Relaxed structures from a DFT study of randomly placed Al atoms on Rh sites in Rh (Fm-3m); 5.8 per 100 lattice sites

They can include metastable forms, forms that only their symmetry keeps from distorting, and reference structures, such as a clean host or a free molecule. Many lattices were held, and may come from another functional. Learned potentials proposed many of the starting structures, and made any amorphous part.

A periodic cell (12 Al and 196 Rh atoms), relaxed in PBEsol with the lattice free:
208
Lattice="3.7799 -9.4345 9.4439 3.7714 -7.551 -11.3326 13.214 5.6607 0.0064" pbc="T T T"
Rh 5.644 -7.555 -9.454
Rh 7.54 -5.665 -9.437
Rh 11.321 -5.653 -9.431
Rh 13.208 -3.78 -9.437
Rh 16.975 -3.782 -9.435
Rh 15.096 -1.893 -9.437
Rh 9.332 -3.672 -9.343
Rh 9.433 -9.441 -7.576
Rh 11.324 -7.576 -7.557
Rh 5.663 -5.672 -7.564
Rh 9.448 -5.667 -7.552
Rh 16.984 -5.675 -7.554
Rh 11.325 -3.792 -7.558
Rh 15.091 -3.789 -7.569
Rh 13.194 -1.884 -7.551
Rh 5.669 -9.431 -7.545
Rh 3.767 -7.562 -7.538
Rh 7.554 -7.532 -7.54
Rh 13.207 -5.684 -7.542
Al 7.5 -3.847 -7.498
Rh 15.099 -0.003 -7.539
Rh 5.662 -11.334 -5.668
Rh 9.439 -11.321 -5.663
Rh 11.341 -9.471 -5.678
Rh 7.556 -9.443 -5.671
Rh 5.66 -7.571 -5.669
Al 9.452 -7.567 -5.668
Rh 13.208 -7.568 -5.674
Rh 17.005 -7.531 -5.67
Rh 3.777 -5.668 -5.662
Rh 11.32 -5.67 -5.663
Rh 1.9 -3.775 -5.65
Rh 5.646 -3.774 -5.654
Rh 9.425 -3.782 -5.678
Rh 13.222 -3.779 -5.666
Rh 16.993 -3.785 -5.665
Rh 7.568 -1.897 -5.676
Rh 11.346 -1.899 -5.658
Rh 15.092 -1.899 -5.662
Rh 13.22 0.005 -5.655
Rh 7.537 -5.691 -5.649
Rh 15.103 -5.662 -5.649
Rh 9.45 -13.218 -3.78
Rh 7.531 -11.308 -3.783
Rh 11.332 -11.323 -3.762
Rh 15.117 -11.334 -3.767
Al 5.642 -9.431 -3.776
Rh 9.431 -9.431 -3.792
Rh 13.222 -9.428 -3.765
Rh 16.994 -9.432 -3.771
Rh 7.54 -7.56 -3.767
Rh 15.093 -7.567 -3.765
Rh 18.885 -7.553 -3.773
Rh 3.768 -7.546 -3.774
Rh 11.31 -7.544 -3.801
Rh 5.659 -5.671 -3.784
Rh 9.438 -5.657 -3.78
Rh 13.218 -5.672 -3.774
Rh 16.993 -5.663 -3.766
Rh 3.76 -3.785 -3.768
Rh 7.545 -3.775 -3.787
Rh 11.324 -3.789 -3.772
Rh 15.112 -3.775 -3.781
Rh 5.663 -1.874 -3.761
Rh 9.435 -1.893 -3.787
Rh 13.23 -1.884 -3.761
Rh 7.544 0 -3.767
Rh 11.324 0.004 -3.782
Al 15.106 -0.013 -3.765
Rh 13.223 1.885 -3.768
Rh 9.427 -15.092 -1.882
Rh 7.545 -13.208 -1.892
Rh 11.325 -13.22 -1.885
Rh 15.094 -13.22 -1.87
Rh 5.67 -11.323 -1.893
Rh 9.415 -11.33 -1.887
Rh 13.224 -11.324 -1.891
Al 16.984 -11.329 -1.877
Rh 7.549 -9.427 -1.891
Rh 11.323 -9.423 -1.911
Rh 15.104 -9.429 -1.886
Rh 18.869 -9.443 -1.881
Rh 16.988 -7.558 -1.877
Rh 5.646 -7.55 -1.878
Rh 9.437 -7.544 -1.899
Rh 13.222 -7.531 -1.874
Rh 3.765 -5.669 -1.883
Rh 7.539 -5.658 -1.89
Rh 11.34 -5.689 -1.896
Rh 15.112 -5.658 -1.884
Rh 1.895 -3.764 -1.892
Rh 5.659 -3.777 -1.887
Rh 9.432 -3.772 -1.888
Rh 13.2 -3.78 -1.885
Rh 16.988 -3.777 -1.876
Rh 3.787 -1.886 -1.884
Al 7.557 -1.887 -1.885
Rh 11.327 -1.883 -1.896
Rh 15.095 -1.897 -1.88
Rh 5.659 0.018 -1.882
Rh 9.446 0.005 -1.888
Rh 13.204 0.002 -1.881
Rh 11.346 1.901 -1.881
Rh 13.207 3.768 -1.886
Al 11.287 -11.264 -0.076
Rh 7.54 -15.109 0.002
Rh 9.448 -13.202 0.011
Rh 7.565 -11.318 -0.003
Rh 15.109 -11.307 -0.008
Rh 5.677 -9.441 0.001
Rh 9.442 -9.422 0.004
Rh 13.22 -9.438 0.006
Rh 16.994 -9.43 0.012
Rh 3.774 -7.555 -0.005
Rh 11.337 -7.563 0.006
Al 15.099 -7.553 0.001
Rh 18.881 -7.557 0.016
Rh 7.54 -7.546 -0.012
Rh 5.665 -5.655 0.02
Rh 9.448 -5.661 -0.002
Rh 13.218 -5.673 0.006
Rh 16.994 -5.663 0.002
Rh 3.759 -3.784 -0.012
Rh 7.554 -3.772 0.006
Rh 11.321 -3.778 -0.005
Rh 15.085 -3.783 0.024
Rh 1.885 -1.887 0.003
Rh 5.672 -1.885 -0.008
Rh 9.45 -1.896 -0.006
Rh 13.211 -1.889 0.001
Rh 3.78 0.002 -0.002
Rh 7.548 0.003 -0.008
Rh 11.324 0 0.014
Al 15.095 -0.002 0.001
Rh 5.651 1.888 0.03
Rh 9.439 1.895 0.004
Rh 13.232 1.875 0.004
Rh 11.318 3.789 0.001
Rh 7.563 -13.215 1.891
Rh 5.679 -11.314 1.887
Rh 9.463 -11.341 1.884
Al 13.302 -11.271 1.939
Rh 11.346 -9.465 1.878
Rh 7.559 -9.425 1.893
Rh 15.12 -9.412 1.892
Rh 5.67 -7.556 1.897
Rh 13.22 -7.559 1.89
Rh 9.442 -7.547 1.888
Rh 17.008 -7.529 1.904
Rh 3.775 -5.668 1.876
Rh 7.552 -5.675 1.893
Rh 11.323 -5.669 1.903
Rh 15.106 -5.663 1.892
Rh 1.895 -3.77 1.889
Rh 5.654 -3.789 1.866
Rh 9.442 -3.777 1.892
Rh 13.218 -3.78 1.887
Rh 16.995 -3.777 1.891
Rh 3.768 -1.88 1.899
Rh 7.552 -1.888 1.877
Rh 11.328 -1.888 1.909
Rh 15.099 -1.887 1.89
Rh 5.667 0.005 1.887
Rh 9.453 0.003 1.869
Rh 13.217 -0.003 1.888
Rh 11.329 1.891 1.888
Al 7.508 -3.774 3.728
Rh 7.561 -11.321 3.777
Rh 5.661 -9.439 3.781
Rh 9.454 -9.438 3.773
Rh 13.227 -9.415 3.799
Rh 3.77 -7.555 3.767
Rh 7.558 -7.532 3.781
Rh 11.327 -7.543 3.785
Rh 15.109 -7.543 3.775
Rh 5.662 -5.663 3.784
Rh 13.214 -5.663 3.78
Rh 16.991 -5.667 3.78
Rh 9.424 -5.631 3.796
Rh 3.789 -3.777 3.775
Rh 11.327 -3.773 3.781
Rh 15.104 -3.772 3.801
Rh 9.424 -1.909 3.783
Rh 13.201 -1.882 3.78
Rh 11.32 0.008 3.791
Rh 15.11 -0.009 3.758
Rh 5.681 -11.318 5.654
Rh 7.558 -9.419 5.67
Rh 5.659 -7.551 5.662
Rh 13.228 -7.555 5.672
Rh 9.444 -7.534 5.663
Rh 3.774 -5.666 5.666
Rh 11.332 -5.667 5.673
Rh 7.563 -5.633 5.654
Rh 15.099 -5.644 5.675
Al 9.489 -3.767 5.726
Rh 13.204 -3.776 5.681
Rh 17.006 -3.771 5.666
Rh 11.334 -1.881 5.674
Rh 15.098 -1.89 5.661
Rh 5.664 -9.441 7.553
Rh 11.333 -7.556 7.56
Rh 3.781 -7.546 7.555
Rh 7.537 -7.54 7.557
Rh 9.448 -5.679 7.569
Rh 13.215 -5.669 7.567
Rh 15.1 -3.765 7.564
Rh 3.78 -9.434 9.442

A periodic cell (12 Al and 196 Rh atoms), relaxed in PBEsol with the lattice free:
208
Lattice="3.7767 -7.5464 -11.3276 -11.339 3.7714 -7.5534 7.5618 11.3238 -3.7758" pbc="T T T"
Rh -0.001 7.547 -22.645
Rh -1.887 3.776 -20.77
Rh -0.008 5.642 -20.753
Rh -5.679 -1.874 -18.908
Rh -3.761 0.014 -18.889
Rh -1.906 1.919 -18.869
Al -3.829 3.772 -18.924
Rh 0.003 3.782 -18.876
Rh -1.897 5.637 -18.865
Rh 1.888 5.673 -18.897
Rh 0.009 7.556 -18.875
Rh -5.665 -3.78 -16.995
Rh -7.55 -1.883 -16.999
Rh -3.77 -1.868 -16.996
Rh -5.69 0.009 -17.014
Rh -1.877 0.017 -16.985
Rh -3.773 1.907 -17.011
Rh 0.008 1.886 -16.989
Rh 3.762 1.902 -16.998
Rh 1.887 3.784 -16.996
Rh 5.672 3.761 -16.984
Rh -3.771 5.634 -17.004
Rh 3.786 5.65 -16.991
Rh 0.002 5.674 -16.992
Rh -1.887 7.537 -16.994
Rh 1.907 7.55 -16.992
Al 0.002 9.446 -16.988
Al -1.839 3.772 -16.945
Rh -3.776 -3.778 -15.108
Al -0.009 -3.769 -15.103
Rh -5.671 -1.895 -15.113
Rh -1.899 -1.887 -15.108
Rh 1.876 -1.9 -15.096
Rh -7.563 -0.006 -15.102
Rh -3.795 0.006 -15.115
Rh -0.013 -0.002 -15.111
Rh 3.772 0.009 -15.103
Rh -5.664 1.878 -15.11
Rh -1.89 1.881 -15.094
Rh 1.886 1.889 -15.099
Al 5.61 1.89 -15.056
Rh 7.542 3.734 -15.125
Rh -3.776 3.772 -15.103
Rh 0.011 3.778 -15.091
Rh 3.772 3.787 -15.105
Rh -1.883 5.665 -15.099
Rh 1.877 5.674 -15.099
Rh 5.679 5.654 -15.101
Rh -3.778 7.538 -15.107
Rh 3.773 7.548 -15.093
Rh 0.006 7.551 -15.106
Rh -1.891 9.433 -15.109
Rh 1.892 9.439 -15.107
Rh 0 -5.679 -13.212
Rh -1.898 -3.783 -13.219
Rh 1.877 -3.78 -13.214
Rh -3.799 -1.882 -13.222
Rh -0.012 -1.892 -13.214
Rh 3.764 -1.876 -13.208
Rh -9.447 -0.004 -13.22
Rh -5.663 -0.004 -13.214
Rh -1.889 -0.021 -13.205
Rh 1.876 0.003 -13.214
Rh 5.649 -0.021 -13.218
Rh -7.567 1.877 -13.207
Rh -3.77 1.886 -13.224
Rh 0.007 1.884 -13.214
Rh 3.76 1.888 -13.197
Rh 7.561 1.904 -13.223
Rh -5.681 3.775 -13.21
Rh -1.907 3.774 -13.231
Rh 1.899 3.774 -13.205
Rh 5.66 3.767 -13.211
Rh 9.454 3.782 -13.221
Rh -3.774 5.657 -13.215
Rh -0.002 5.659 -13.209
Rh 3.778 5.659 -13.214
Rh 7.539 5.657 -13.216
Rh -5.644 7.558 -13.228
Rh -1.893 7.562 -13.213
Rh 1.894 7.551 -13.221
Rh 5.66 7.553 -13.214
Rh -3.79 9.413 -13.216
Rh 0.006 9.441 -13.224
Rh 3.793 9.431 -13.198
Rh -1.897 11.317 -13.212
Rh 3.784 -3.787 -11.355
Rh 1.891 -5.66 -11.316
Rh -0.011 -3.782 -11.331
Rh -1.897 -1.888 -11.333
Rh 1.893 -1.885 -11.333
Rh 5.662 -1.903 -11.321
Rh -7.562 0.004 -11.324
Rh -3.778 -0.006 -11.323
Rh -0.006 0.01 -11.313
Al 3.776 0.005 -11.313
Rh -9.461 1.887 -11.341
Rh -5.666 1.878 -11.322
Rh -1.895 1.89 -11.331
Rh 1.878 1.893 -11.31
Rh 5.664 1.895 -11.343
Rh -7.546 3.777 -11.339
Rh -3.783 3.774 -11.33
Rh -0.015 3.788 -11.337
Rh 3.764 3.777 -11.32
Rh 7.573 3.759 -11.332
Rh 1.896 5.65 -11.322
Rh 9.44 5.648 -11.328
Rh -5.665 5.663 -11.325
Rh -1.883 5.66 -11.328
Rh 5.677 5.655 -11.322
Rh 0.006 7.548 -11.335
Rh 3.778 7.545 -11.321
Rh -3.782 7.552 -11.322
Rh 7.57 7.55 -11.345
Rh -5.661 9.439 -11.338
Rh -1.879 9.434 -11.336
Rh 1.889 9.434 -11.328
Rh -3.767 11.324 -11.326
Rh 0.005 11.326 -11.331
Rh -1.884 13.211 -11.331
Al -7.573 1.883 -9.454
Rh -9.446 3.767 -9.453
Rh -5.669 7.546 -9.452
Rh 5.669 7.531 -9.45
Rh -1.877 11.316 -9.455
Rh 0.009 13.21 -9.453
Rh 1.886 -3.778 -9.442
Rh 0.006 -1.891 -9.446
Rh 3.778 -1.867 -9.447
Rh -5.672 0.001 -9.442
Rh -1.895 0.002 -9.445
Rh 1.885 0.004 -9.427
Rh 5.688 0.01 -9.429
Rh -3.79 1.888 -9.439
Rh 0.002 1.891 -9.444
Rh 3.782 1.878 -9.446
Rh -5.658 3.76 -9.427
Rh -1.894 3.775 -9.434
Rh 1.88 3.791 -9.422
Rh 5.668 3.766 -9.438
Rh -7.555 5.645 -9.443
Rh -3.774 5.665 -9.435
Rh -0.009 5.668 -9.449
Rh 3.792 5.65 -9.431
Rh 7.577 5.661 -9.443
Rh -1.896 7.542 -9.442
Rh 1.893 7.538 -9.434
Rh -3.772 9.435 -9.422
Rh 0 9.417 -9.437
Rh 3.784 9.449 -9.443
Rh 1.887 11.323 -9.443
Rh -1.889 -1.89 -7.554
Rh -3.779 -0.014 -7.552
Rh 3.773 -0.006 -7.553
Rh -5.668 1.882 -7.551
Rh -1.891 1.888 -7.557
Rh 5.664 1.886 -7.56
Rh -7.565 3.775 -7.573
Rh 0.005 3.775 -7.558
Rh 3.785 7.546 -7.562
Rh -3.775 7.558 -7.558
Rh 7.559 7.553 -7.555
Rh -1.895 9.438 -7.566
Rh 5.682 9.428 -7.568
Rh -0.004 11.313 -7.557
Rh 3.786 11.325 -7.563
Rh 1.882 -1.886 -7.546
Rh -0.006 0.007 -7.543
Rh 1.884 1.893 -7.544
Rh -3.78 3.771 -7.542
Rh 3.782 3.785 -7.531
Rh -5.679 5.668 -7.541
Rh -1.891 5.669 -7.549
Rh 1.894 5.668 -7.538
Rh 5.673 5.669 -7.549
Rh 0.003 7.545 -7.547
Rh 1.893 9.43 -7.548
Rh -0.004 -1.893 -5.691
Rh -1.869 0.004 -5.675
Al 1.899 0.019 -5.653
Rh -3.778 1.899 -5.67
Rh 3.788 1.907 -5.665
Rh -5.669 3.777 -5.663
Rh -1.892 3.785 -5.664
Rh -3.778 5.656 -5.665
Rh -0.007 5.666 -5.657
Al 3.778 5.675 -5.664
Rh -1.875 7.537 -5.655
Rh 1.897 7.593 -5.654
Rh 5.687 7.551 -5.662
Al 3.836 9.433 -5.711
Rh 7.575 9.451 -5.676
Rh 5.669 11.322 -5.663
Rh -0.006 1.887 -5.64
Rh 1.877 3.771 -5.647
Rh 0.002 -0.007 -3.794
Rh -5.663 1.885 -3.789
Rh -1.909 1.877 -3.789
Rh 1.887 1.909 -3.759
Rh 3.8 3.78 -3.785
Rh 1.893 5.691 -3.789
Rh 3.775 7.574 -3.77
Rh 5.683 9.437 -3.766
Rh -0.003 3.754 -3.735
Al -0.041 1.823 -1.887
Al 1.938 3.811 -1.907
Rh 3.782 5.67 -1.907

A periodic cell (12 Al and 196 Rh atoms), relaxed in PBEsol with the lattice free:
208
Lattice="0.0061 7.5481 11.3316 0.0021 -11.3224 7.5545 15.1033 0.0018 0.007" pbc="T T T"
Rh 3.796 -1.882 1.897
Rh 7.564 -1.875 1.894
Al 11.341 -1.882 1.89
Rh 15.09 -1.874 1.893
Rh 1.883 0.006 1.89
Rh 5.667 0.017 1.882
Rh 9.448 0.022 1.893
Rh 13.219 0.003 1.895
Rh 1.891 -5.654 3.78
Rh 5.661 -5.657 3.788
Rh 9.444 -5.651 3.787
Rh 13.216 -5.652 3.789
Rh 3.78 -3.769 3.772
Rh 7.557 -3.766 3.762
Rh 11.335 -3.765 3.779
Rh 15.098 -3.777 3.775
Rh 1.881 -1.884 3.773
Rh 5.661 -1.882 3.768
Rh 9.454 -1.882 3.777
Rh 13.222 -1.884 3.779
Rh 3.787 -0.006 3.79
Rh 7.549 0.005 3.792
Rh 11.331 0 3.788
Rh 15.101 0.017 3.796
Rh 1.892 1.87 3.789
Rh 5.67 1.89 3.774
Rh 9.448 1.884 3.791
Rh 13.211 1.884 3.79
Rh 5.646 -7.547 5.647
Rh 3.787 -5.675 5.65
Rh 9.436 -3.778 5.648
Rh 1.889 -7.551 5.66
Rh 9.448 -7.547 5.677
Rh 13.227 -7.549 5.663
Rh 0.01 -5.654 5.67
Rh 7.545 -5.66 5.661
Rh 11.309 -5.668 5.677
Rh 1.898 -3.781 5.654
Rh 5.659 -3.772 5.667
Rh 13.218 -3.771 5.669
Rh 3.767 -1.892 5.67
Rh 7.542 -1.884 5.664
Rh 11.34 -1.9 5.666
Al 15.095 -1.889 5.663
Rh 1.879 -0.017 5.689
Rh 5.66 -0.001 5.654
Rh 9.45 -0.011 5.681
Rh 13.215 0.001 5.664
Rh 0.005 1.868 5.672
Rh 3.774 1.891 5.668
Rh 7.558 1.886 5.665
Rh 11.326 1.911 5.683
Rh 5.655 3.763 5.676
Rh 13.23 3.766 5.695
Al 7.492 -7.533 7.514
Rh 1.896 -5.659 7.537
Rh 13.214 -5.653 7.546
Rh 0.019 -3.749 7.534
Rh 5.666 -1.899 7.549
Rh 9.434 -1.9 7.543
Rh 7.568 -11.311 7.555
Rh 11.333 -11.312 7.561
Rh 1.894 -9.43 7.554
Rh 5.656 -9.433 7.55
Rh 9.424 -9.411 7.565
Rh 13.227 -9.43 7.558
Rh 0.005 -7.554 7.567
Al 3.768 -7.545 7.578
Rh 11.327 -7.545 7.553
Rh 5.661 -5.658 7.552
Rh 9.422 -5.682 7.579
Al 3.789 -3.798 7.552
Rh 7.559 -3.784 7.556
Rh 11.333 -3.779 7.556
Rh 1.91 -1.897 7.557
Rh 13.213 -1.897 7.557
Rh 0.003 -0.008 7.564
Rh 3.777 -0.009 7.559
Rh 7.549 0 7.554
Rh 11.338 0.005 7.555
Rh 1.896 1.885 7.558
Rh 5.67 1.881 7.555
Rh 9.426 1.882 7.552
Rh 13.219 1.884 7.571
Rh 3.79 3.769 7.561
Rh 7.557 3.77 7.554
Rh 11.323 3.764 7.562
Rh 15.101 3.773 7.553
Rh 7.566 -9.39 9.43
Rh 11.341 -9.445 9.446
Rh 7.555 -5.672 9.449
Al 15.104 -5.597 9.395
Rh 1.906 -3.757 9.438
Rh 5.656 -3.794 9.439
Rh 13.23 -3.77 9.448
Rh 0.005 -1.893 9.429
Rh 7.549 -1.897 9.442
Rh 5.665 -0.004 9.449
Al 9.398 -0.005 9.402
Rh 13.218 -0.001 9.44
Rh 3.789 1.876 9.445
Rh 7.549 1.891 9.448
Rh 1.893 3.771 9.438
Rh 5.663 3.79 9.439
Rh 9.452 3.761 9.445
Rh 3.777 5.655 9.445
Rh 7.544 5.657 9.432
Rh 0.01 -9.415 9.454
Rh 3.776 -9.45 9.451
Rh 5.662 -7.551 9.465
Rh 1.876 -7.536 9.453
Al 9.497 -7.542 9.494
Rh 13.232 -7.531 9.455
Rh 3.767 -5.659 9.459
Rh 11.365 -5.641 9.452
Rh 9.446 -3.775 9.451
Rh 3.806 -1.889 9.451
Rh 11.303 -1.842 9.465
Al 1.893 0.005 9.451
Rh 11.306 1.838 9.465
Rh 15.105 1.906 9.458
Rh 13.22 3.787 9.454
Rh 11.342 5.65 9.451
Al 15.096 5.657 9.459
Rh 3.757 -7.546 11.339
Rh 7.558 -7.541 11.339
Rh 11.361 -7.543 11.336
Rh 1.854 -5.668 11.322
Rh 5.664 -5.658 11.339
Rh 9.465 -5.653 11.35
Rh 13.248 -5.678 11.335
Rh 0.01 -3.774 11.34
Rh 3.777 -3.76 11.336
Rh 7.561 -3.777 11.345
Rh 11.331 -3.753 11.336
Rh 1.894 -1.879 11.329
Rh 5.67 -1.891 11.339
Rh 9.462 -1.872 11.328
Rh 13.222 -1.88 11.339
Rh 3.786 0.007 11.335
Rh 7.559 -0.007 11.333
Rh 15.1 0 11.341
Rh 1.897 1.888 11.329
Rh 5.673 1.895 11.334
Rh 9.45 1.869 11.331
Rh 13.222 1.889 11.342
Rh 0.009 3.773 11.33
Rh 3.781 3.774 11.335
Rh 7.557 3.781 11.33
Rh 11.327 3.759 11.335
Rh 1.892 5.657 11.336
Rh 5.674 5.665 11.342
Rh 9.447 5.669 11.34
Rh 13.211 5.666 11.346
Rh 3.769 7.544 11.332
Rh 15.103 7.535 11.323
Al 0.008 -7.593 11.365
Al 11.373 0.003 11.388
Rh 1.898 -7.549 13.216
Rh 9.441 -7.539 13.201
Rh 0.004 -5.663 13.234
Rh 3.786 -5.651 13.221
Rh 7.553 -5.658 13.23
Rh 11.333 -5.659 13.227
Rh 1.889 -3.787 13.226
Rh 5.673 -3.769 13.219
Rh 9.445 -3.762 13.237
Rh 13.226 -3.774 13.213
Rh 3.775 -1.891 13.215
Rh 7.562 -1.89 13.219
Rh 11.339 -1.89 13.233
Rh 15.107 -1.873 13.227
Rh 1.894 0.005 13.223
Rh 5.68 0.005 13.24
Rh 9.437 0.002 13.23
Rh 0.012 1.865 13.218
Rh 3.78 1.889 13.215
Rh 7.558 1.881 13.219
Rh 11.335 1.901 13.229
Rh 1.891 3.791 13.228
Rh 5.677 3.769 13.218
Rh 9.447 3.783 13.228
Rh 13.225 3.767 13.227
Rh 13.216 0.004 13.255
Rh 1.894 -5.661 15.106
Rh 5.667 -5.658 15.106
Rh 9.452 -5.655 15.107
Rh 13.223 -5.653 15.118
Rh 3.783 -3.78 15.107
Rh 7.552 -3.776 15.111
Rh 11.342 -3.781 15.126
Rh 15.107 -3.767 15.125
Rh 1.897 -1.897 15.108
Rh 5.668 -1.895 15.114
Rh 9.445 -1.894 15.112
Rh 13.219 -1.893 15.112
Rh 0.011 -0.001 15.114
Rh 3.779 -0.013 15.081
Rh 7.555 0 15.119
Rh 11.34 0.004 15.104
Rh 1.897 -3.781 16.996
Rh 5.665 -3.768 17.005
Rh 9.449 -3.781 17.001
Rh 13.216 -3.773 17.009
Rh 0.011 -1.911 16.989
Rh 3.787 -1.871 17
Rh 7.552 -1.885 16.999
Rh 11.325 -1.87 16.994
